Computed properties of BiSbF6 (Amm2)

BiSbF6 was modelled from BiF3 (Ama2; itself a constructed crystal) by replacing 50% of the Bi by Sb in an ordered pattern.

Structure relaxed by r2SCAN in our DFT code. Also run on that structure: the hybrid HSE06 (our DFT code) and the hybrid DD-RSH-CAM+SOC (our DFT code). Relaxed separately: PBEsol (our DFT code).

Computing times, on virtual CPUs of a shared AMD EPYC server
Method | k-points | One run
r2SCAN (our DFT code) | 4×8×8 | 52 s on 1 CPU
PBEsol (our DFT code) | 4×8×8 | 35 s on 1 CPU
MS2 (GPAW) | 4×8×8 | not given
HSE06 (our DFT code) | 2×4×4 | 36 s on 1 CPU
DD-RSH-CAM+SOC (our DFT code) | 2×4×4 | 3.2 min on 2 CPUs
HSE06+BSE (VASP) | 4×9×9 | not given
One run is the wall time to compute the 8-atom cell from scratch, at fixed geometry with those k-points, plus any analysis of its bands, orbitals and charges, which differs between methods. One run of DD-RSH-CAM+SOC (our DFT code) leaves out the run for its permittivity. The time of a method with +BSE in its name includes its semilocal bands and screening, but not the run whose gap it borrows.

A machine-learned potential finds that this structure, once disturbed, distorts and gains at least 13 meV per atom. DD-RSH-CAM is a range-separated dielectric-dependent hybrid on PBE, with full exact exchange at short range and a share 1/ε∞ at long range. Its range is here the published mean, and isn't fitted. By the cell's electronic permittivity in r2SCAN, 1/ε∞ is 29.9%.

Property | r2SCAN | HSE06 | PBEsol | DD-RSH-CAM+SOC
Band gap (eV) | 4.84 | 5.69 | 4.23 | 6.48
Formation energy (eV/atom) | −2.484 | n/a | −2.333 | n/a
Volume per atom (Å³) | 13.91 | n/a | 13.70 | n/a
Harmonic-mean electron mass (m_e) | 0.990 | n/a | 0.947 | n/a
Long-wavelength refractive index | 1.83 | n/a | 1.91 | n/a

In r2SCAN the gap is indirect; the valence edge is mainly F p and Sb s; the conduction edge is mainly Bi p and Sb p. Excitons were added by the Bethe-Salpeter equation (HSE06+BSE, in VASP), on PBEsol bands moved rigidly to the gap of HSE06. In tests, such excitons' binding energies lay up to 35% above those of published calculations. The ions are held still. In a polar crystal their screening weakens the real binding, at times severalfold if it is well under 1 eV. The equation's k-mesh and limited bands can put its refractive index 5% off, or 10% near the absorption edge. HSE06's gap is often 1 to 3 eV too narrow in a wide-gap crystal, and about 1 eV in a thin film, which puts the excitons too low by as much, and an index up to 15% too high. In HSE06+BSE, the lowest direct exciton's binding energy is 0.67 eV, the lowest bright exciton's energy is 5.12 eV and the mean refractive index at 589 nm is 2.01. The binding energy counts from the smallest direct gap, and that exciton is bright.

At 0 K, r2SCAN finds it unstable, with imaginary vibration at the zone centre (down to 155i cm⁻¹).

The crystal is orthorhombic (Amm2). Its primitive cell in extended XYZ format, in Å:
8
Lattice="7.3259 0 0 0 4.0431 1.8786 0 -4.0431 1.8786" pbc="T T T"
F 1.831 0.118 2.234
F 5.494 -0.231 2.234
F 0.587 2.673 2.234
F 6.784 -2.673 2.234
F 3.076 2.673 2.234
F 4.205 -2.673 2.234
Sb 1.831 -1.836 2.234
Bi 5.494 1.95 2.234

Sb has 7 F at 1.95 to 2.52 Å.